Relaxed structures from a DFT study of Al on Ti's site paired with one Ti vacancy in Al2Ti (Cmmm)

They can include metastable forms and reference structures, such as a clean host or a free molecule. Learned potentials proposed many of the starting structures, and made any amorphous part.

A periodic cell (65 Al and 30 Ti atoms), relaxed in r2SCAN:
95
Lattice="-7.8275 0 7.9828 -7.8275 0 -7.9828 7.8275 -12.0748 0" pbc="T T T"
Al -3.895 -8.104 -5.961
Al -1.97 -6.079 -5.971
Al -3.897 -3.97 -5.965
Al -5.865 -2.089 -6.002
Al -7.821 -0.014 -5.992
Al -1.952 -10.001 -5.945
Ti -5.87 -4.162 -4.058
Ti -3.908 -10.186 -3.999
Ti -0.002 -10.163 -4.014
Ti -5.864 -7.924 -4.015
Al -3.914 -6.037 -3.981
Ti -1.964 -4.133 -3.962
Ti -7.827 -1.938 -3.955
Ti -3.907 -1.909 -3.985
Al -9.778 -0.012 -4
Al -5.874 -0.004 -3.995
Ti -1.977 -7.948 -3.9
Al 0.003 -12.07 -2
Al -5.875 -9.973 -1.998
Al -1.954 -10.007 -1.991
Al 1.968 -9.994 -1.99
Al -3.933 -8.112 -1.989
Al 0.012 -8.123 -1.993
Al -7.829 -8.037 -2.008
Al -9.732 -6.032 -2.006
Al -5.954 -6 -1.957
Al -1.957 -6.031 -1.987
Al -7.851 -4.03 -2.022
Al -3.956 -3.976 -2.002
Al 0.007 -3.962 -2.014
Al -9.787 -2.083 -2.037
Al -5.881 -2.084 -2.03
Al -1.97 -2.094 -1.981
Al -11.742 -0.006 -1.996
Al -3.917 -0.003 -1.987
Al 5.875 -12.069 0
Ti -3.921 -10.195 0.001
Ti 0.003 -10.195 0.003
Ti 3.964 -10.157 -0.002
Ti -7.843 -10.135 -0.001
Al -9.759 -8.083 0.008
Ti -5.84 -7.951 -0.003
Ti -1.938 -7.952 -0.014
Ti 1.947 -7.95 -0.014
Al -11.68 -6.055 -0.016
Al -3.932 -6.034 -0.016
Al 0.015 -6.044 -0.012
Ti -1.948 -4.151 -0.011
Ti 1.965 -4.143 -0.012
Ti -11.695 -1.916 0
Ti -7.836 -1.928 -0.019
Ti -3.97 -1.916 -0.003
Ti 0.01 -1.886 -0.023
Al -13.693 -0.001 0.002
Al -9.778 -0.017 0.001
Al -5.874 -0.005 -0.001
Ti -7.913 -5.978 0.064
Al -9.763 -3.97 0.071
Al -5.958 -3.977 0.07
Al -5.87 -9.984 1.996
Al -1.954 -10.002 1.987
Al 1.968 -9.991 1.984
Al -7.824 -8.057 2.018
Al -3.93 -8.109 1.983
Al 0.012 -8.123 1.976
Al 1.985 -6.052 1.965
Al -5.9 -6.021 1.969
Al -1.964 -6.039 1.955
Al -3.942 -3.967 1.998
Al 0.006 -3.959 1.962
Al -9.742 -2.083 2.049
Al -5.921 -2.081 2.042
Al -1.959 -2.088 1.966
Al -11.729 -0.013 1.995
Al -7.825 -0.013 1.995
Al -3.927 -0.009 1.982
Ti -1.962 -7.93 3.905
Al -7.827 -6.018 3.948
Al -0.004 -6.039 3.941
Ti -1.965 -4.137 3.902
Al 1.956 -12.065 3.99
Ti -3.906 -10.185 3.994
Ti -0.001 -10.154 4.002
Ti -5.852 -7.937 4.021
Al -3.905 -6.039 3.982
Ti -5.851 -4.153 4.026
Ti -7.823 -1.898 4.012
Ti -3.926 -1.905 3.975
Al -9.778 0 3.994
Al -1.948 -9.989 5.941
Al 0.007 -12.068 5.99
Al -3.885 -8.101 5.958
Al -5.85 -6.046 5.991
Al -3.871 -3.979 5.969
Al -5.85 -2.092 5.995

A periodic cell (65 Al and 30 Ti atoms), relaxed in r2SCAN:
95
Lattice="-7.8275 0 7.9828 -7.8275 0 -7.9828 7.8275 -12.0748 0" pbc="T T T"
Al -3.92 -6.022 -7.972
Al -1.964 -9.993 -5.986
Al -3.921 -8.095 -5.975
Al -3.918 -3.978 -5.952
Al -5.87 -2.106 -5.97
Al -7.836 -0.013 -5.979
Al -5.863 -5.991 -5.943
Al -1.975 -12.072 -3.994
Ti -3.915 -10.183 -3.986
Ti -0.002 -10.19 -4.001
Ti -5.872 -7.922 -3.986
Ti -1.949 -7.926 -4.01
Al -7.795 -5.967 -3.974
Ti -1.912 -4.149 -3.955
Ti -7.852 -1.914 -3.964
Ti -3.888 -1.916 -3.985
Al -5.87 -0.035 -3.995
Al -3.957 -5.963 -3.947
Al -0.012 -12.066 -2.005
Al 3.928 -12.072 -2.007
Al -5.874 -9.991 -2.002
Al -1.967 -9.984 -2.004
Al 1.958 -9.999 -2.011
Al -7.806 -8.085 -1.989
Al -3.946 -8.08 -1.997
Al 0.007 -8.125 -2.01
Al 1.965 -6.059 -1.994
Al -9.788 -6.01 -1.987
Al -1.952 -6.049 -1.991
Al -7.857 -3.982 -2.023
Al -3.899 -3.992 -1.978
Al 0.016 -3.976 -1.999
Al -9.801 -2.065 -2.038
Al -5.87 -2.071 -2.041
Al -1.946 -2.103 -1.991
Al -11.755 -0.01 -1.997
Ti -5.902 -5.986 -1.95
Al -5.884 -3.933 -0.094
Al 1.961 -12.07 -0.018
Ti -7.835 -10.194 -0.004
Ti -3.917 -10.197 -0.007
Ti -0.001 -10.18 -0.006
Ti 3.922 -10.175 -0.007
Ti -5.859 -8.004 -0.009
Ti 1.952 -7.958 0.001
Ti -9.83 -7.946 0.011
Ti -1.923 -7.948 0.01
Al 0.019 -6.06 0.009
Al -7.827 -6.023 -0.035
Al -3.926 -6.016 -0.048
Ti 1.923 -4.157 -0.011
Ti -1.886 -4.144 0.007
Al -9.787 -3.914 0.006
Ti -11.723 -1.924 0.018
Ti -7.839 -1.888 -0.014
Ti -3.926 -1.884 -0.02
Ti 0.007 -1.912 0.02
Al -13.701 -0.019 0.008
Al -9.793 -0.004 -0.005
Al -1.95 -0.006 -0.005
Al -5.879 -5.992 1.922
Al 0.001 -12.064 1.985
Al 3.917 -12.071 1.985
Al -5.873 -10.009 1.998
Al -1.954 -10.003 1.994
Al 1.959 -9.993 1.997
Al -7.839 -8.115 1.974
Al -3.906 -8.121 1.975
Al 0.006 -8.11 2.01
Al -9.778 -5.99 1.973
Al -1.958 -6.038 1.981
Al -7.818 -3.97 2.002
Al -3.927 -3.97 1.952
Al 0.02 -3.978 2.028
Al -9.783 -2.062 2.031
Al -5.871 -2.073 1.995
Al -1.958 -2.095 1.984
Al -11.738 -0.01 2
Ti -2.006 -4.147 3.93
Ti -7.821 -1.917 3.946
Al -1.942 -12.073 3.991
Ti -3.912 -10.191 3.982
Ti -0.001 -10.184 3.996
Ti -5.871 -7.925 3.962
Ti -1.972 -7.933 3.975
Al -7.82 -6.048 3.981
Al -3.92 -6.048 3.974
Ti -5.864 -4.171 4.011
Ti -3.921 -1.919 3.97
Al -5.87 -0.004 3.989
Al -1.95 -9.979 5.98
Al -3.921 -8.117 5.976
Al -3.913 -3.974 5.979
Al -5.869 -2.098 5.99
Al -7.819 -0.016 5.983

A periodic cell (65 Al and 30 Ti atoms), relaxed in r2SCAN:
95
Lattice="-7.8275 0 7.9828 -7.8275 0 -7.9828 7.8275 -12.0748 0" pbc="T T T"
Al -0.004 -12.071 -5.983
Al -1.957 -9.99 -5.993
Al -3.909 -8.103 -5.975
Al -5.861 -6 -5.956
Al -3.911 -3.976 -5.954
Al -5.868 -2.078 -6.004
Ti -3.914 -10.191 -3.99
Ti -0.004 -10.18 -3.997
Ti -5.872 -7.954 -3.99
Ti -1.934 -7.942 -4.008
Al -7.823 -6.027 -3.964
Ti -1.894 -4.149 -3.953
Ti -7.825 -1.893 -3.971
Ti -3.917 -1.902 -3.99
Al -9.794 0 -3.995
Al -5.869 -0.006 -3.982
Al -3.93 -6.016 -3.925
Al -5.865 -3.957 -3.897
Al -0.011 -12.07 -1.995
Al -5.874 -9.986 -2.006
Al -1.967 -9.986 -1.999
Al 1.96 -10.001 -1.999
Al -7.806 -8.08 -2.002
Al -3.949 -8.077 -2
Al 0.009 -8.129 -1.999
Al -1.944 -6.051 -1.993
Al 1.967 -6.062 -1.999
Al -9.789 -6.012 -2.003
Ti -5.908 -5.954 -1.95
Al -7.868 -3.987 -2.048
Al -3.882 -3.991 -1.989
Al 0.019 -3.974 -2.001
Al -9.799 -2.07 -2.046
Al -1.941 -2.1 -1.999
Al -11.754 -0.011 -1.999
Al -3.898 0 -1.997
Al -5.87 -2.094 -1.949
Ti -7.831 -10.179 -0.011
Ti -3.919 -10.186 -0.015
Ti 0.004 -10.193 -0.001
Ti 3.919 -10.187 -0.003
Ti 1.955 -7.957 0.009
Ti -9.805 -7.914 0.009
Ti -5.868 -7.946 -0.018
Ti -1.939 -7.935 0.007
Al 0.017 -6.059 0.002
Al -11.744 -6.022 0.004
Al -3.936 -5.973 -0.033
Al -7.819 -5.933 -0.017
Ti 1.929 -4.162 -0.033
Ti -1.899 -4.145 0.007
Al -9.787 -3.921 0.007
Ti -11.727 -1.928 0.026
Ti -7.863 -1.919 -0.024
Ti -3.892 -1.905 -0.025
Ti 0.012 -1.908 0.025
Al -13.7 -0.003 -0.005
Al -9.799 -0.007 -0.007
Al -5.867 -0.036 -0.007
Al -1.94 -0.001 -0.007
Al -5.88 -5.971 1.91
Al -3.93 -3.977 1.945
Al -3.914 -12.071 1.996
Al -5.873 -9.998 1.992
Al -1.96 -10.005 1.986
Al 1.961 -10.001 1.994
Al -7.829 -8.101 1.976
Al -3.919 -8.112 1.971
Al -0.002 -8.12 2.008
Al -9.782 -5.99 1.988
Al -1.957 -6.041 1.985
Al -7.82 -3.979 2.014
Al 0.012 -3.974 2.013
Al -9.782 -2.067 2.038
Al -5.871 -2.117 1.953
Al -1.957 -2.095 1.99
Al -7.83 -0.008 1.979
Al -3.906 -0.011 1.982
Ti -2.016 -4.149 3.928
Ti -3.908 -10.183 3.986
Ti -0.001 -10.194 3.989
Ti -1.991 -7.952 3.969
Ti -5.871 -7.932 3.972
Al -7.812 -6.052 3.976
Al -3.926 -6.052 3.963
Ti -5.86 -4.166 3.995
Ti -7.82 -1.919 3.951
Ti -3.918 -1.923 3.974
Al -9.776 -0.003 3.989
Al -5.868 -0.018 3.974
Al -1.948 -9.978 5.985
Al -3.918 -8.117 5.987
Al -3.912 -3.977 5.97
Al -5.867 -2.097 5.989
Al -7.816 -0.014 5.979

A periodic cell (65 Al and 30 Ti atoms), relaxed in r2SCAN:
95
Lattice="-7.8275 0 7.9828 -7.8275 0 -7.9828 7.8275 -12.0748 0" pbc="T T T"
Al -3.918 -6.019 -7.975
Al -0.006 -12.07 -5.98
Al -1.961 -9.993 -5.989
Al -3.915 -8.102 -5.97
Al -3.917 -3.979 -5.952
Al -5.87 -2.078 -5.976
Al -5.861 -5.986 -5.939
Al -1.972 -12.068 -3.992
Ti -3.915 -10.185 -3.985
Ti 0.003 -10.186 -3.99
Ti -5.872 -7.951 -3.982
Ti -1.931 -7.941 -4.01
Al -7.823 -6.004 -3.961
Ti -1.888 -4.145 -3.962
Ti -7.88 -1.903 -4.007
Ti -3.864 -1.911 -4.026
Al -5.871 -0.056 -3.967
Al -3.927 -6.003 -3.931
Al -5.864 -3.857 -3.808
Al -5.875 -9.997 -2.006
Al -1.956 -9.994 -2.001
Al 1.958 -9.998 -2.005
Al -7.809 -8.084 -1.994
Al -3.94 -8.082 -1.998
Al 0.012 -8.125 -2.005
Al 1.965 -6.06 -1.998
Al -9.777 -5.999 -1.992
Ti -5.903 -5.956 -1.96
Al -1.955 -6.04 -1.992
Al -3.889 -3.957 -1.974
Al 0.016 -3.969 -2.001
Al -7.868 -3.946 -2.019
Al -9.79 -2.052 -2.041
Al -1.958 -2.087 -1.996
Al -11.762 -0.011 -1.998
Al -7.812 -0.036 -1.998
Al -3.926 -0.043 -2.003
Al -5.891 -3.823 -0.192
Al -1.974 -12.07 -0.01
Al 5.883 -12.072 -0.009
Ti -7.832 -10.186 -0.01
Ti -3.921 -10.19 -0.014
Ti 0.007 -10.184 -0.01
Ti 3.912 -10.181 -0.013
Ti -5.858 -8 -0.019
Ti 1.955 -7.951 0.011
Ti -9.83 -7.94 0.011
Ti -1.922 -7.948 0.009
Al 0.02 -6.06 0.007
Al -7.825 -6.009 -0.036
Al -3.925 -6 -0.05
Ti 1.925 -4.159 -0.031
Ti -1.876 -4.14 0.014
Al -9.8 -3.922 0.007
Ti -11.73 -1.925 0.035
Ti -7.898 -1.893 0.023
Ti -3.87 -1.894 0.014
Ti 0.01 -1.912 0.037
Al -13.703 -0.011 -0.003
Al -5.867 -0.049 -0.036
Al -5.878 -5.978 1.903
Al -3.934 -3.974 1.94
Al -3.916 -12.068 1.999
Al -0.001 -12.062 1.982
Al 3.918 -12.068 1.983
Al -5.874 -10.016 2.003
Al -1.958 -10.002 1.99
Al 1.96 -10.007 1.989
Al -7.834 -8.113 1.969
Al -3.912 -8.12 1.969
Al 0.001 -8.116 2.014
Al -9.778 -5.996 1.978
Al -1.96 -6.044 1.983
Al -7.816 -3.974 1.991
Al 0.015 -3.977 2.024
Al -9.783 -2.055 2.029
Al -5.871 -2.071 1.965
Al -1.959 -2.084 1.988
Ti -2.028 -4.141 3.923
Ti -7.82 -1.921 3.932
Al -1.945 -12.071 3.992
Ti -3.917 -10.188 3.992
Ti -0.001 -10.186 3.994
Ti -5.871 -7.924 3.959
Ti -1.991 -7.947 3.973
Al -7.815 -6.049 3.975
Al -3.926 -6.049 3.968
Ti -5.866 -4.168 4.008
Ti -3.923 -1.922 3.961
Al -5.871 -0.009 3.986
Al -1.961 -9.99 5.981
Al -3.924 -8.116 5.981
Al -3.915 -3.969 5.973
Al -5.871 -2.095 5.988
Al -7.814 -0.017 5.981

A periodic cell (96 Al and 48 Ti atoms), relaxed in r2SCAN:
144
Lattice="-7.8275 0 11.9742 -7.8275 0 -11.9742 7.8275 -12.0748 0" pbc="T T T"
Al -1.957 -9.991 -9.979
Al -5.871 -2.084 -9.979
Al -7.828 0 -9.979
Ti 0 -10.185 -7.983
Ti -1.957 -7.927 -7.983
Al -3.914 -6.037 -7.983
Ti -5.871 -4.148 -7.983
Ti -7.827 -1.889 -7.983
Al -9.784 0 -7.983
Al -5.871 0 -7.983
Al -1.957 -9.991 -5.987
Al 1.957 -9.991 -5.987
Al -3.914 -8.121 -5.987
Al 0 -8.121 -5.987
Al -5.871 -6.037 -5.987
Al -1.957 -6.037 -5.987
Al -7.827 -3.954 -5.987
Al -3.914 -3.954 -5.987
Al -9.784 -2.084 -5.987
Al -5.871 -2.084 -5.987
Al -7.827 0 -5.987
Al -3.914 0 -5.987
Ti -3.914 -10.185 -3.991
Ti 0 -10.185 -3.991
Ti 3.914 -10.185 -3.991
Ti -5.871 -7.927 -3.991
Ti -1.957 -7.927 -3.991
Ti 1.957 -7.927 -3.991
Al -7.827 -6.037 -3.991
Al -3.914 -6.037 -3.991
Al 0 -6.037 -3.991
Ti -9.784 -4.148 -3.991
Ti -5.871 -4.148 -3.991
Ti -1.957 -4.148 -3.991
Ti -11.741 -1.889 -3.991
Ti -7.827 -1.889 -3.991
Ti -3.914 -1.889 -3.991
Al -9.784 0 -3.991
Al -5.871 0 -3.991
Al -5.871 -9.991 -1.996
Al -1.957 -9.991 -1.996
Al 1.957 -9.991 -1.996
Al -7.827 -8.121 -1.996
Al -3.914 -8.121 -1.996
Al 0 -8.121 -1.996
Al 3.914 -8.121 -1.996
Al -9.784 -6.037 -1.996
Al -5.871 -6.037 -1.996
Al -1.957 -6.037 -1.996
Al 1.957 -6.037 -1.996
Al -11.741 -3.954 -1.996
Al -7.827 -3.954 -1.996
Al -3.914 -3.954 -1.996
Al 0 -3.954 -1.996
Al -9.784 -2.084 -1.996
Al -5.871 -2.084 -1.996
Al -1.957 -2.084 -1.996
Al -11.741 0 -1.996
Al -7.827 0 -1.996
Al -3.914 0 -1.996
Ti -7.827 -10.185 0
Ti -3.914 -10.185 0
Ti 0 -10.185 0
Ti 3.914 -10.185 0
Ti -9.784 -7.927 0
Ti -5.871 -7.927 0
Ti -1.957 -7.927 0
Ti 1.957 -7.927 0
Al -7.827 -6.037 0
Al -3.914 -6.037 0
Al 0 -6.037 0
Al 3.914 -6.037 0
Ti -9.784 -4.148 0
Ti -5.871 -4.148 0
Ti -1.957 -4.148 0
Ti 1.957 -4.148 0
Ti -11.741 -1.889 0
Ti -7.827 -1.889 0
Ti -3.914 -1.889 0
Ti 0 -1.889 0
Al -13.698 0 0
Al -9.784 0 0
Al -5.871 0 0
Al -1.957 0 0
Al -5.871 -9.991 1.996
Al -1.957 -9.991 1.996
Al 1.957 -9.991 1.996
Al -7.827 -8.121 1.996
Al -3.914 -8.121 1.996
Al 0 -8.121 1.996
Al 3.914 -8.121 1.996
Al -9.784 -6.037 1.996
Al -5.871 -6.037 1.996
Al -1.957 -6.037 1.996
Al 1.957 -6.037 1.996
Al -11.741 -3.954 1.996
Al -7.827 -3.954 1.996
Al -3.914 -3.954 1.996
Al 0 -3.954 1.996
Al -9.784 -2.084 1.996
Al -5.871 -2.084 1.996
Al -1.957 -2.084 1.996
Al -11.741 0 1.996
Al -7.827 0 1.996
Al -3.914 0 1.996
Ti -3.914 -10.185 3.991
Ti 0 -10.185 3.991
Ti 3.914 -10.185 3.991
Ti -5.871 -7.927 3.991
Ti -1.957 -7.927 3.991
Ti 1.957 -7.927 3.991
Al -7.827 -6.037 3.991
Al -3.914 -6.037 3.991
Al 0 -6.037 3.991
Ti -9.784 -4.148 3.991
Ti -5.871 -4.148 3.991
Ti -1.957 -4.148 3.991
Ti -11.741 -1.889 3.991
Ti -7.827 -1.889 3.991
Ti -3.914 -1.889 3.991
Al -9.784 0 3.991
Al -5.871 0 3.991
Al -1.957 -9.991 5.987
Al 1.957 -9.991 5.987
Al -3.914 -8.121 5.987
Al 0 -8.121 5.987
Al -5.871 -6.037 5.987
Al -1.957 -6.037 5.987
Al -7.827 -3.954 5.987
Al -3.914 -3.954 5.987
Al -9.784 -2.084 5.987
Al -5.871 -2.084 5.987
Al -7.827 0 5.987
Al -3.914 0 5.987
Ti 0 -10.185 7.983
Ti -1.957 -7.927 7.983
Al -3.914 -6.037 7.983
Ti -5.871 -4.148 7.983
Ti -7.827 -1.889 7.983
Al -9.784 0 7.983
Al -5.871 0 7.983
Al -1.957 -9.991 9.979
Al -5.871 -2.084 9.979
Al -7.827 0 9.978

A periodic cell (97 Al and 46 Ti atoms), relaxed in r2SCAN:
143
Lattice="-7.8275 0 11.9742 -7.8275 0 -11.9742 7.8275 -12.0748 0" pbc="T T T"
Al 0.001 -12.069 -9.976
Al -1.953 -9.99 -9.981
Al -5.874 -2.08 -9.98
Al -1.963 -12.07 -7.982
Al 1.956 -12.072 -7.974
Ti -0.008 -10.189 -7.967
Ti -1.959 -7.93 -7.988
Al -3.914 -6.042 -7.983
Ti -5.857 -4.149 -7.999
Ti -7.819 -1.9 -7.983
Al 3.911 -12.073 -5.987
Al -1.97 -10.009 -5.981
Al 1.96 -9.994 -5.983
Al -3.916 -8.129 -5.99
Al -0.007 -8.124 -5.984
Al -5.876 -6.026 -5.983
Al -1.956 -6.041 -5.989
Al -7.832 -3.957 -6.003
Al -3.91 -3.954 -5.995
Al -5.87 -2.092 -5.986
Al -9.793 -2.041 -6.044
Al -7.834 -0.011 -5.975
Ti -3.919 -10.209 -3.992
Ti -0.001 -10.188 -3.992
Ti 3.919 -10.175 -3.992
Ti -5.869 -7.938 -3.992
Ti -1.962 -7.938 -3.992
Ti 1.952 -7.93 -3.992
Al -7.852 -5.971 -3.991
Al -3.914 -6.044 -3.992
Al -0.008 -6.041 -3.992
Ti -1.96 -4.151 -3.992
Ti -5.84 -4.14 -3.992
Al -9.889 -3.821 -3.993
Ti -7.867 -1.931 -3.991
Ti -3.909 -1.891 -3.992
Al -9.841 -0.08 -3.992
Al -5.873 -0.007 -3.992
Al 3.911 -12.073 -1.996
Al -5.865 -10.003 -2.002
Al -1.97 -10.009 -2.002
Al 1.96 -9.995 -2.001
Al -7.831 -8.113 -2.003
Al -3.916 -8.129 -1.993
Al -0.007 -8.124 -1.999
Al 3.923 -8.107 -2.002
Al -9.775 -5.994 -2.005
Al -5.876 -6.026 -2
Al -1.956 -6.042 -1.994
Al 1.956 -6.027 -2.008
Al -7.832 -3.957 -1.98
Al -3.909 -3.954 -1.988
Al -0.005 -3.945 -1.996
Al -5.87 -2.092 -1.997
Al -1.96 -2.081 -1.989
Al -11.748 -0.038 -2.015
Al -7.834 -0.012 -2.009
Al -11.743 -3.963 -1.946
Al -9.793 -2.042 -1.939
Al -1.963 -12.07 -0.001
Al 1.957 -12.072 -0.009
Al 5.871 -12.07 -0.001
Ti -7.817 -10.19 -0.01
Ti -3.92 -10.172 0.01
Ti -0.007 -10.189 -0.016
Ti 3.913 -10.183 0.002
Ti -9.779 -7.935 0.002
Ti -5.881 -7.922 -0.01
Ti -1.959 -7.93 0.005
Ti 1.965 -7.924 -0.02
Al -7.828 -6.033 0.001
Al -3.914 -6.043 0
Al 0 -6.041 -0.008
Ti -1.957 -4.15 0.01
Ti -9.784 -4.144 0.038
Ti -5.856 -4.149 0.016
Ti 1.945 -4.138 -0.003
Ti -11.739 -1.894 0.013
Ti -7.819 -1.9 0
Ti -3.913 -1.886 0.008
Ti -0.009 -1.888 0.009
Al -13.693 -0.004 -0.009
Al -3.915 -12.068 1.997
Al 0.001 -12.069 1.993
Al 3.912 -12.068 1.994
Al -5.876 -9.988 2.001
Al -1.953 -9.99 1.997
Al 1.952 -9.988 1.99
Al -7.823 -8.124 2
Al -3.919 -8.122 2
Al 0.005 -8.124 1.99
Al 3.909 -8.122 1.991
Al -9.787 -6.046 1.998
Al -5.869 -6.044 2.003
Al -1.959 -6.046 1.993
Al 1.958 -6.044 1.988
Al -11.746 -3.954 1.997
Al -7.822 -3.955 1.999
Al -3.919 -3.954 1.994
Al 0.006 -3.955 1.991
Al -9.781 -2.082 1.997
Al -5.874 -2.08 1.997
Al -1.953 -2.083 1.993
Al -1.957 -12.07 3.992
Ti -3.914 -10.183 3.989
Ti 0.011 -10.19 4.001
Ti 3.908 -10.171 3.981
Ti -5.863 -7.924 4.011
Ti -1.951 -7.935 3.989
Ti 1.947 -7.922 4.001
Al -7.828 -6.041 3.999
Al -3.911 -6.034 4.002
Al -0.001 -6.033 3.99
Ti -9.785 -4.15 3.98
Ti -5.883 -4.137 3.994
Ti -1.956 -4.144 3.953
Ti -11.74 -1.886 3.983
Ti -7.836 -1.888 3.982
Ti -3.911 -1.895 3.977
Al -5.865 -0.004 4
Al -3.916 -3.963 5.936
Al -1.954 -9.984 5.988
Al 1.962 -10.003 5.993
Al -3.905 -8.108 5.992
Al -0.003 -8.113 5.994
Al -5.871 -6.026 5.998
Al -1.947 -5.995 5.996
Al -7.833 -3.945 5.987
Al -9.787 -2.081 5.98
Al -5.857 -2.074 5.998
Al -7.82 -0.009 5.994
Al -3.921 -0.037 6.005
Al -1.957 -12.071 7.983
Ti 0.001 -10.183 7.982
Ti -1.956 -7.905 7.982
Al -3.889 -5.97 7.983
Ti -5.886 -4.127 7.982
Ti -7.844 -1.896 7.982
Al -5.818 -0.089 7.982
Al -1.954 -9.984 9.977
Al -5.858 -2.074 9.967
Al -7.82 -0.009 9.971
Al -3.911 -6.034 11.963

A periodic cell (97 Al and 46 Ti atoms), relaxed in r2SCAN:
143
Lattice="-7.8275 0 11.9742 -7.8275 0 -11.9742 7.8275 -12.0748 0" pbc="T T T"
Al -1.958 -9.979 -9.994
Al -5.865 -2.085 -9.98
Al -7.82 0 -9.983
Al -1.958 -12.063 -7.996
Al 1.957 -12.073 -7.984
Ti 0.001 -10.17 -8.006
Ti -1.958 -7.933 -7.972
Al -3.909 -6.05 -7.992
Ti -5.846 -4.156 -8.009
Ti -7.828 -1.9 -7.971
Al 0.003 -12.068 -5.992
Al 3.914 -12.069 -5.981
Al -1.958 -9.995 -5.995
Al 1.959 -9.995 -5.988
Al -3.914 -8.123 -5.993
Al -0.001 -8.123 -5.993
Al -5.871 -6.023 -5.983
Al -1.958 -6.034 -5.99
Al -7.82 -3.961 -6.005
Al -3.914 -3.955 -5.99
Al -9.786 -2.06 -6.031
Al -5.869 -2.091 -5.983
Al 1.959 -12.073 -3.988
Ti -3.914 -10.185 -3.994
Ti -0.002 -10.186 -3.994
Ti 3.919 -10.166 -3.968
Ti -5.844 -7.942 -4.003
Ti -1.958 -7.93 -4
Ti 1.929 -7.942 -4.003
Al -7.83 -6.023 -3.988
Al -3.91 -6.036 -3.991
Al -0.005 -6.037 -3.99
Ti -5.856 -4.148 -3.977
Ti -1.958 -4.146 -3.993
Al -9.788 -3.932 -3.981
Ti -11.722 -1.905 -3.994
Ti -7.849 -1.906 -3.994
Ti -3.913 -1.89 -3.987
Al -9.786 -0.005 -3.996
Al -5.866 -9.986 -1.993
Al -1.958 -9.995 -1.995
Al 1.951 -9.987 -1.993
Al -7.837 -8.102 -1.995
Al -3.908 -8.12 -1.999
Al -0.008 -8.121 -1.999
Al 3.923 -8.102 -1.995
Al -9.785 -6.033 -1.996
Al -5.88 -6.04 -1.994
Al -1.958 -6.037 -1.995
Al 1.965 -6.041 -1.994
Al -11.741 -3.974 -1.971
Al -7.831 -3.974 -1.971
Al -3.911 -3.955 -1.988
Al -0.005 -3.955 -1.988
Al -9.786 -2.066 -1.958
Al -5.873 -2.091 -1.998
Al -1.958 -2.08 -1.992
Al -11.745 0 -1.999
Al -7.825 0 -2
Al -3.923 0.001 -1.988
Al 5.87 -12.04 0.003
Ti -7.808 -10.178 -0.002
Ti -3.913 -10.186 0.002
Ti -0.003 -10.186 0.002
Ti 3.893 -10.179 -0.002
Ti -5.865 -7.927 -0.018
Ti -1.958 -7.929 0.003
Ti 1.949 -7.927 -0.018
Al -7.881 -6.122 -0.001
Al 3.966 -6.122 0
Al -3.914 -6.042 -0.001
Al -0.001 -6.042 -0.001
Ti -9.785 -4.175 0.048
Ti -5.861 -4.152 0.012
Ti 1.946 -4.152 0.012
Ti -1.958 -4.146 0.01
Ti -11.735 -1.914 -0.016
Ti -7.836 -1.914 -0.016
Ti -3.909 -1.883 0.002
Ti -0.006 -1.882 0.002
Al -13.686 -0.01 -0.003
Al -9.785 -0.002 -0.002
Al -5.885 -0.01 -0.003
Al -5.866 -9.981 1.991
Al -1.958 -9.991 1.997
Al 1.951 -9.981 1.99
Al -7.83 -8.113 1.988
Al -3.914 -8.121 1.999
Al -0.001 -8.121 1.999
Al 3.915 -8.113 1.987
Al -9.785 -6.098 1.973
Al -5.878 -6.059 1.988
Al 1.963 -6.059 1.988
Al -1.958 -6.046 1.993
Al -11.737 -3.97 1.993
Al -7.833 -3.971 1.993
Al -3.921 -3.956 1.993
Al 0.005 -3.956 1.993
Al -9.785 -2.095 2
Al -5.878 -2.085 1.994
Al -1.958 -2.081 1.997
Al -11.741 -0.007 1.993
Al -7.83 -0.007 1.993
Al -3.923 0 1.991
Al 1.955 -12.073 3.99
Ti -3.913 -10.188 3.987
Ti -0.002 -10.188 3.986
Ti 3.912 -10.17 3.969
Ti -5.85 -7.924 4.018
Ti -1.958 -7.928 4.002
Ti 1.934 -7.924 4.018
Al -7.834 -6.05 3.983
Al -3.914 -6.032 3.993
Al -0.001 -6.032 3.992
Ti -5.896 -4.157 3.965
Ti -1.958 -4.153 3.951
Ti -9.785 -4.141 3.987
Ti -11.739 -1.887 3.997
Ti -7.831 -1.887 3.996
Ti -3.915 -1.899 4.003
Al -9.785 0 3.993
Al -0.002 -12.069 5.993
Al 3.909 -12.068 5.982
Al -1.958 -9.985 5.987
Al 1.953 -9.995 5.986
Al -3.915 -8.116 5.994
Al -0.001 -8.116 5.993
Al -5.872 -6.023 5.991
Al -1.957 -5.989 6.003
Al -7.829 -3.954 5.984
Al -3.924 -3.961 5.968
Al -9.785 -2.08 5.991
Al -5.875 -2.091 5.991
Al -1.958 -12.066 7.997
Al 1.953 -12.072 7.986
Ti -0.007 -10.165 8.006
Ti -1.958 -7.932 7.956
Al -3.914 -6.025 7.987
Ti -5.886 -4.148 7.998
Ti -7.83 -1.89 7.987
Al 0.008 -12.073 9.986
Al -1.957 -9.977 9.993
Al -5.87 -2.091 9.977
